Relaxed surfaces of Ag8LaTe6 (R-3)

Miller indices refer to the conventional cell with roughly a = 7.9 Å, c = 23.0 Å. A slab's termination, or an adsorbate's site, needn't be the most stable one. Unless it was free, the lattice is the bulk crystal's, which may come from another functional.

A (11-23) slab (24 Ag, 3 La and 18 Te atoms), relaxed in r2SCAN+rVV10 with the first 15 atoms held:
45
Lattice="8.8319 0 0 3.3692 12.9301 0 0 0 25.1897" pbc="T T F"
Ag 2.823 7.936 11.262
Ag 5.699 10.022 11.544
Ag 1.864 4.848 11.558
Te 8.156 2.497 11.955
Te 9.143 7.061 12.341
Te 10.16 10.902 12.311
Ag 3.493 12.7 12.356
La 5.463 0.878 12.595
Ag 1.97 1.986 12.834
Te 5.151 7.625 12.849
Te 4.135 3.784 12.878
Te 6.138 12.188 13.235
Ag 8.596 4.664 13.646
Ag 3.599 9.838 13.632
Ag 2.64 6.75 13.928
Te 6.193 5.4 8.422
Ag 5.102 10.438 8.396
Te 3.718 12.79 8.392
Ag 2.432 1.58 8.459
Te 2.792 8.533 8.512
Te 1.474 4.152 8.692
Ag 3.548 5.881 9.05
La 8.888 6.903 9.233
Te 4.962 0.803 9.35
Te 7.532 9.777 9.358
Ag 5.493 7.844 9.612
Ag 6.524 3.113 9.808
Ag 3.744 3.22 10.221
Ag 3.066 10.822 10.244
Ag 5.774 12.606 10.444
Ag 8.52 2.079 14.745
Ag 2.396 3.864 14.946
Ag 10.551 11.466 14.969
Ag 7.771 11.572 15.381
Ag 8.801 6.842 15.578
Te 5.963 0.953 15.839
Te 6.762 4.909 15.832
La 5.406 7.783 15.956
Ag 10.747 8.805 16.139
Te 3.989 10.533 16.497
Ag 8.493 0.176 16.731
Te 2.671 6.153 16.677
Te 1.745 1.895 16.797
Ag 9.193 4.248 16.793
Te 8.102 9.286 16.768

A (10-11) slab (16 Ag, 2 La and 12 Te atoms), relaxed in r2SCAN+rVV10 with the first 11 atoms held:
30
Lattice="7.7144 0 0 -3.8572 7.9451 0 0 0 28.0193" pbc="T T F"
Te 6.151 2.235 11.851
Ag 2.759 5.34 12.507
Ag 0 6.335 12.954
Te -2.693 7.034 13.01
Te 2.693 2.784 13.73
Ag 0 3.483 13.786
Ag 4.955 4.478 14.233
Te 1.563 7.582 14.889
Ag 1.993 4.85 15.508
Ag -0.767 6.307 15.82
Te -1.13 3.543 16.329
Te -2.375 5.702 8.402
Te 1.898 2.287 8.678
Ag -0.149 4.182 8.682
Ag 2.92 4.826 9.255
La 0.234 0.001 10.2
Te 1.192 6.629 10.437
Ag 3.564 2.604 10.911
Ag -1.977 4.941 11.116
Ag 0.868 3.632 11.161
La 3.862 1.821 16.653
Te 1.131 0.254 16.83
Ag 4.673 5.438 17.358
Ag 1.621 6.769 17.564
Te 2.327 4.148 18.288
Ag -1.071 7.272 18.926
Ag 4.917 3.433 19.392
Ag 3.717 7.421 19.356
Te 5.085 0.719 19.565
Te -2.359 5.7 20.709

A (13-41) slab (48 Ag, 6 La and 36 Te atoms), relaxed in r2SCAN+rVV10 with the first 38 atoms held:
90
Lattice="14.0366 0 0 4.7544 15.1622 0 0 0 28.8403" pbc="T T F"
Ag 10.057 6.331 12.019
Ag 14.185 3.632 12.166
Ag 5.409 8.318 12.453
Te 11.091 12.963 12.486
Te 15.377 6.156 12.661
Ag 7.023 10.801 12.693
Ag 7.529 0.324 12.98
Ag 16.411 12.788 13.128
Te 10.87 3.911 13.202
Ag 2.619 1.909 13.376
Te 14.91 10.395 13.361
La 7.677 3.957 13.497
Ag 12.735 6.005 13.617
Te 5.198 12.68 13.633
Te 4.483 4.003 13.791
Ag 3.697 10.288 13.866
Ag 7.825 7.589 14.013
Te 14.013 1.758 14.333
Ag 13.086 12.275 14.3
Te 9.018 10.112 14.508
Ag 14.7 14.757 14.54
Ag 15.206 4.281 14.827
Ag 5.297 1.583 14.975
Te 4.511 7.867 15.049
Ag 10.296 5.866 15.223
Te 8.551 14.352 15.208
La 15.354 7.913 15.344
Te 8.121 1.475 15.48
Ag 6.375 9.961 15.464
Te 12.16 7.96 15.638
Ag 11.374 14.244 15.713
Ag 15.502 11.546 15.86
Ag 1.972 1.07 16.147
Te 7.654 5.715 16.179
Ag 3.586 3.552 16.387
Te 16.695 14.069 16.355
Ag 8.846 8.238 16.674
Ag 12.974 5.539 16.822
Te 11.385 13.95 8.001
Ag 13.799 12.882 8.231
Te 4.422 13.506 8.801
Te 14.698 10.72 9.473
Ag 3.62 10.959 9.605
Te 13.279 2.966 9.667
La 11.377 11.264 9.841
Te 8.252 11.192 9.937
Ag 6.157 9.531 10.025
Ag 16.038 13.232 10.037
Ag 1.83 2.403 10.128
Ag 13.241 14.931 10.063
Te 11.49 8.057 10.347
Te 3.763 8.376 10.273
Ag 10.47 14.911 10.434
Te 7.456 2.285 10.781
Ag 12.471 5.418 10.772
Ag 5.82 12.4 10.861
Te 3.039 0.207 11.068
La 13.837 0.215 11.44
Ag 8.892 8.899 11.422
Te 7.308 6.494 11.458
Ag 13.84 12.568 11.609
Te 10.665 0.029 11.894
Ag 5.027 2.003 11.953
Ag 13.564 8.239 12.087
Ag 9.467 3.631 16.754
Ag 3.967 9.868 16.887
Te 12.366 11.842 16.946
Ag 13.945 14.465 17.232
Ag 14.138 2.971 17.418
Te 1.687 5.376 17.382
La 9.194 11.655 17.4
Te 5.955 11.663 17.772
Ag 7.928 14.632 17.979
Ag 10.56 6.452 18.069
Te 15.575 9.585 18.059
Ag 17.316 12.121 18.406
Te 11.541 3.813 18.493
Te 5.232 3.494 18.568
Ag 7.165 9.467 18.712
Ag 2.837 2.339 18.815
Ag 14.545 12.102 18.778
Ag 11.748 13.8 18.803
Te 0.742 0.678 18.903
La 11.654 0.606 18.999
Ag 5.374 0.911 19.235
Te 9.752 8.904 19.173
Te 8.333 1.15 19.367
Te 9.327 13.527 20.039
Ag 13.987 14.151 20.609
Te 16.401 13.082 20.839

A (21-37) slab (48 Ag, 6 La and 36 Te atoms), relaxed in r2SCAN+rVV10 with the first 33 atoms held:
90
Lattice="14.0366 0 0 -0.8026 14.0137 0 0 0 27.7379" pbc="T T F"
Te 1.588 13.323 11.817
Te 12.875 9.99 11.925
Ag 4.903 3.068 11.978
La 12.431 13.164 12.069
Te 12.79 2.323 12.213
Ag 6.726 9.246 12.16
Te 9.238 13.004 12.321
Ag 1.577 1.91 12.521
Ag 11.613 5.576 12.627
Te 6.898 1.355 12.889
Ag 9.142 7.669 12.852
Te 8.971 4.832 13.247
Ag 5.924 12.531 13.283
Ag 4.255 0.611 13.509
Ag 0.255 4.277 13.614
Te 5.828 7.196 13.815
Te 3.078 3.863 13.923
Ag 8.34 10.955 13.976
La 2.635 7.036 14.067
Ag 10.966 3.118 14.158
Te 2.191 10.21 14.211
Te 13.478 6.877 14.319
Ag 5.014 9.796 14.52
Ag 1.014 13.462 14.625
Ag 13.382 1.542 14.851
Te 10.335 9.241 14.887
Te 12.408 12.718 15.245
Ag 10.163 6.404 15.282
Ag 7.692 8.497 15.507
Ag 3.692 12.163 15.613
Te 10.068 1.069 15.813
Te 6.515 11.75 15.921
Ag 12.58 4.827 15.974
Te 7.637 11.59 7.764
Te 1.632 10.212 7.917
Te 5.083 0.594 8.334
La 4.533 11.56 8.31
Ag 7.857 0.096 8.594
Te 1.739 3.198 8.557
Te 9.353 2.417 8.655
Te 12.254 13.398 8.719
Ag 4.36 3.134 9.116
Ag 0.896 5.677 9.225
Ag 9.65 12.74 9.442
Te 12.186 5.742 9.582
Ag 0.064 8.435 9.592
Ag -0.284 11.272 9.586
Ag 0.972 0.988 9.91
Ag 11.442 1.336 9.967
Ag 6.954 2.397 10.038
La 9.083 5.224 10.146
Te 5.899 5.058 10.232
Te 8.569 8.409 10.196
Ag 7.404 11.596 10.595
Ag 11.336 8.074 10.695
Ag 2.1 10.094 10.726
Te 2.652 7.218 10.808
Ag 4.695 13.851 10.965
Ag 2.45 4.275 11.125
Te 4.725 10.959 11.308
Ag 10.04 10.437 11.584
Ag 0.02 6.58 11.688
La 6.804 0.85 16.148
Ag 0.128 10.699 16.055
Te 3.607 0.812 16.281
Te 6.286 4.043 16.493
Ag 5.396 6.758 16.492
Ag 9.171 3.588 16.655
Ag 3.281 4.026 16.752
Ag 2.765 9.742 16.902
Te 0.416 3.023 17.11
Ag 0.5 0.226 17.232
Ag 11.781 2.53 17.34
Te 2.672 6.698 17.331
Ag 8.016 6.054 17.422
Ag 10.802 13.52 17.509
Te 10.714 5.606 17.965
Te 13.49 8.837 17.993
La 10.293 8.904 17.979
Ag 8.095 12.863 18.153
Te 7.208 8.475 18.413
Ag 12.753 11.686 18.443
Ag 3.569 13.285 18.424
Ag 4.52 8.327 18.52
Ag 6.988 2.756 18.715
Ag 1.111 10.597 19.125
Te 6.873 0.192 19.386
Te 3.747 10.752 19.453
Te 10.191 11.727 19.501
Te 0.948 13.281 19.499

A (01-12) slab (32 Ag, 4 La and 24 Te atoms), relaxed in r2SCAN+rVV10 with the first 22 atoms held:
60
Lattice="8.8319 0 0 0 15.4289 0 0 0 27.1783" pbc="T T F"
Ag 0.23 0.767 11.947
Ag 0.23 8.481 11.947
Te 5.774 5.42 12.031
Te 5.774 13.135 12.031
Te 1.782 6.151 12.233
Te 1.782 13.866 12.233
Ag 7.327 3.09 12.317
Ag 7.327 10.805 12.317
Ag 8.102 5.85 13.589
Ag 8.102 13.564 13.589
Te 4.787 1.164 13.721
Te 4.787 8.878 13.721
Te 0.765 2.727 13.974
Te 0.765 10.441 13.974
Ag 5.227 3.857 14.267
Ag 5.227 11.572 14.267
Ag 7.433 1.098 14.736
Ag 7.433 8.812 14.736
La 2.094 0 15.016
La 2.094 7.714 15.016
Ag 5.586 6.616 15.297
Ag 5.586 14.331 15.297
Te 4.191 13.81 7.49
Te 4.284 6.406 7.684
Te 8.468 5.483 8.056
Te 8.465 12.929 8.101
Ag 3.579 0.757 8.506
Ag 2.285 12.128 8.499
Ag 2.293 4.889 8.71
La 5.714 4.084 9.189
Ag 1.189 7.703 9.249
La 5.725 11.595 9.222
Ag 0.919 15.355 9.335
Ag 0.307 3.064 9.435
Ag 0.306 10.542 9.589
Te 7.134 1.292 9.958
Te 3.002 9.867 9.988
Te 7.019 8.891 10.1
Te 2.955 2.614 10.231
Ag 3.591 14.029 10.23
Ag 3.762 6.959 10.318
Ag 8.236 5.915 10.758
Ag 8.28 13.358 10.798
Ag 7.743 11.371 15.821
Ag 7.933 3.643 15.968
Te 3.335 4.999 16.17
Te 3.438 12.652 16.215
Ag 5.281 1.787 16.342
Te 8.223 6.506 16.315
Te 8.23 14.157 16.32
Ag 5.108 9.612 16.36
Ag 5.716 4.555 17.417
Ag 5.914 12.664 17.501
Ag 4.232 7.034 17.736
Ag 4.041 14.899 17.726
Te 2.136 1.364 17.991
Te 7.131 2.496 18.439
Te 6.875 10.32 18.485
Ag 4.498 2.157 18.88
Te 4.293 9.326 19.013

A (2-1-19) slab (40 Ag, 5 La and 30 Te atoms), relaxed in r2SCAN+rVV10 with the first 41 atoms held:
75
Lattice="13.3618 0 0 -2.227 13.8589 0 0 0 28.5469" pbc="T T F"
Te 4.684 7.441 12.047
Te 8.888 13.474 12.017
Ag 11.651 2.378 12.059
Ag 9.616 4.763 12.06
Te 8.658 7.469 12.065
Ag 1.519 2.654 12.241
Ag -0.516 5.04 12.243
La 4.454 10.638 12.151
Te 0.25 13.808 12.236
Ag 8.908 1.281 12.33
Te 0.019 7.802 12.285
Te 4.223 13.836 12.255
Ag 6.872 3.401 12.734
Ag 10.944 7.237 13.691
Te 4.435 2.836 14.139
Ag 8.908 9.357 14.095
Ag 4.97 5.598 14.182
Ag 2.935 7.984 14.183
Te 1.977 10.689 14.188
Te 11.365 10.661 14.169
La 0 0 14.273
Te -0.231 3.197 14.377
Te 9.158 3.169 14.359
Ag 8.2 5.875 14.364
Ag 6.164 8.26 14.365
Te 6.7 11.023 14.408
Ag 2.227 4.502 14.452
Ag 0.191 6.622 14.856
Ag 4.263 10.458 15.813
Ag 2.227 12.578 16.217
Te 6.911 0.023 16.292
Te 10.885 0.051 16.311
Te 11.115 6.057 16.262
Ag 11.651 8.819 16.304
Ag 9.616 11.205 16.306
La 6.681 3.221 16.396
Te 2.246 0.385 16.53
Te 2.477 6.39 16.482
Te 6.45 6.418 16.5
Ag 1.519 9.096 16.487
Ag -0.516 11.481 16.488
Te 8.163 0.85 7.863
Te 11.13 10.441 9.192
Te 3.063 10.57 9.261
Ag 4.53 12.93 9.344
Ag 9.408 2.719 9.578
Ag 7.451 13.761 9.817
Te 11.543 4.346 9.868
Ag 0.354 10.601 9.852
Te 2.453 3.866 9.99
Te 7.244 4.541 10.12
Ag 6.802 1.825 10.188
La 11.161 7.524 10.209
Ag 2.035 12.7 10.61
Ag -1.784 12.344 11.095
Ag 4.223 1.98 11.304
Ag 4.747 4.722 11.26
Ag 2.168 5.959 11.81
Ag 8.966 7.9 16.737
Ag 6.912 11.879 17.243
Ag 6.388 9.136 17.287
Ag 12.919 1.515 17.452
Ag 9.1 1.159 17.937
La -0.026 6.335 18.338
Te 3.891 9.318 18.427
Ag 4.333 12.034 18.359
Te 8.682 9.993 18.557
Ag 3.684 0.098 18.73
Ag 10.781 3.258 18.695
Te -0.408 9.513 18.679
Ag 1.727 11.14 18.968
Ag 6.605 0.929 19.203
Te 8.072 3.289 19.286
Te 0.005 3.418 19.355
Te 2.972 13.009 20.683

A (12-32) slab (40 Ag, 5 La and 30 Te atoms), relaxed in r2SCAN+rVV10 with the first 29 atoms held:
75
Lattice="11.7267 0 0 3.4982 13.5937 0 0 0 28.6089" pbc="T T F"
Te 9.356 5.24 12.137
Ag 3.321 9.415 12.159
Ag 5.974 0.136 12.291
Te 10.464 0.301 12.306
Te 2.281 3.333 12.752
Ag 12.058 5.385 12.911
Ag 6.797 9.348 12.939
Ag 8.428 2.056 13.204
Ag 3.167 6.02 13.232
Te 12.944 8.072 13.392
Te 4.761 11.104 13.837
Ag 9.25 11.269 13.852
Ag 11.904 1.99 13.984
Te 5.869 6.165 14.006
La 5.075 3.072 14.304
Ag 9.972 4.154 14.625
Te 7.78 13.572 14.603
Ag 4.398 8.469 14.756
Te 8.887 8.634 14.772
Te 12.431 11.666 15.217
Ag 6.983 0.124 15.377
Ag 1.722 4.088 15.405
Ag 9.818 0.759 15.698
Ag 6.851 10.389 15.67
Te 7.869 2.811 15.857
Te 11.413 5.843 16.303
Ag 4.176 6.008 16.318
Te 0.794 0.904 16.472
Ag 10.328 10.323 16.45
Te 8.381 0.397 8.01
Te 12.166 3.036 8.67
Ag 1.559 5.526 8.756
Ag 9.422 2.749 8.989
Te 11.62 7.756 8.951
La 11.361 0.016 9.303
Te 4.175 5.89 9.259
Ag 4.554 8.607 9.308
Ag 9.388 13.45 9.373
Te 6.477 13.205 9.46
Te 14.407 10.508 9.599
Ag 10.762 5.259 9.817
Te 7.248 8.668 10.261
Ag 8.234 0.784 10.722
Ag 2.073 7.307 10.8
Ag 5.275 11.004 10.763
Ag 8.09 11.312 10.825
Ag 3.841 1.588 11.087
Te 6.321 2.822 11.336
Ag 11.093 2.928 11.404
Te 10.768 11.425 11.382
Ag 5.201 7.045 11.538
La 10.176 8.316 11.719
La 3.473 11.421 16.889
Ag 8.447 12.693 17.071
Ag 10.783 3.216 17.205
Te 2.88 8.312 17.227
Te 3.829 3.322 17.273
Ag 6.309 4.556 17.522
Ag 5.558 8.425 17.784
Ag 8.373 8.734 17.846
Ag 11.575 12.431 17.808
Ag 1.916 5.359 17.887
Te 6.4 11.07 18.348
Ag 11.114 0.885 18.792
Te 10.968 9.229 19.01
Te 7.171 6.533 19.149
Ag 4.26 6.287 19.236
Te 5.975 0.254 19.35
La 10.516 6.127 19.306
Ag 9.094 11.131 19.301
Ag 12.454 3.395 19.62
Te 13.755 11.982 19.658
Ag 8.591 0.618 19.853
Te 9.711 3.108 19.939
Te 1.769 5.747 20.599

A (12-35) slab (40 Ag, 5 La and 30 Te atoms), relaxed in r2SCAN+rVV10 with the first 31 atoms held:
75
Lattice="8.8319 0 0 3.3692 20.1305 0 0 0 27.8851" pbc="T T F"
La 8.832 7.391 11.732
Ag 5.339 8.523 11.778
Te 1.328 4.479 11.949
Ag 6.009 13.404 12.041
Ag 3.133 11.301 12.12
Ag 5.233 18.516 12.242
Te 0.312 0.7 12.635
Te 6.138 5.905 12.639
Te 5.151 1.342 13.039
Te 11.525 16.268 13.035
Ag 3.599 3.656 13.433
Ag 2.823 8.768 13.633
Ag 5.699 10.872 13.555
Te 7.504 17.693 13.725
Ag 3.493 13.649 13.897
La 8.832 14.782 13.943
Ag 5.339 15.914 13.989
Te 10.16 11.87 14.16
Ag 2.64 0.665 14.252
Ag 3.133 18.692 14.33
Ag 1.864 5.777 14.453
Te 9.143 8.091 14.846
Te 6.138 13.295 14.85
Te 8.156 3.528 15.246
Te 5.151 8.733 15.25
Ag 3.599 11.047 15.643
Ag 2.823 16.159 15.844
Ag 5.699 18.262 15.766
Te 4.135 4.953 15.936
Ag 8.955 0.91 16.107
La 5.463 2.042 16.153
Te 4.127 6.031 7.702
Ag 4.854 3.517 8.482
Te 2.721 1.677 8.714
Te 9.517 18.609 9.041
Te 7.477 2.908 9.077
Te 4.845 17.436 9.509
Ag 6.87 19.245 9.495
La 0.045 0.108 9.594
Ag 2.62 4.961 9.628
Ag 5.821 14.871 9.748
Ag 5.465 1.082 9.779
Ag 5.46 6.019 10.01
Te 3.665 13.286 10.2
Ag 5.253 11.121 10.346
Te 8.399 14.284 10.702
Te 2.696 8.875 10.791
Ag 9.967 16.647 10.815
Ag 7.195 16.841 11.106
Ag 5.97 3.434 11.366
Te 7.526 10.226 11.414
Ag 2.809 1.534 11.482
Ag 3.412 6.38 12.023
Ag 2.05 3.053 15.862
Ag 2.654 7.899 16.403
Ag 8.325 5.999 16.519
Te 10.138 19.337 16.471
Ag 10.469 12.722 16.779
Te 2.767 0.557 17.094
Ag 7.697 12.917 17.07
Te 9.265 15.279 17.183
Ag 3.579 18.442 17.539
Te 5.167 16.277 17.685
Ag 8.835 3.414 17.876
Ag 8.83 8.351 18.106
Ag 3.011 14.692 18.137
Ag 2.843 4.472 18.257
La 5.418 9.325 18.291
Ag 1.962 10.318 18.39
Te 3.987 12.128 18.376
Te 6.818 6.525 18.808
Te 8.147 10.954 18.844
Te 2.741 7.755 19.171
Ag 9.44 5.916 19.403
Te 1.336 3.402 20.183
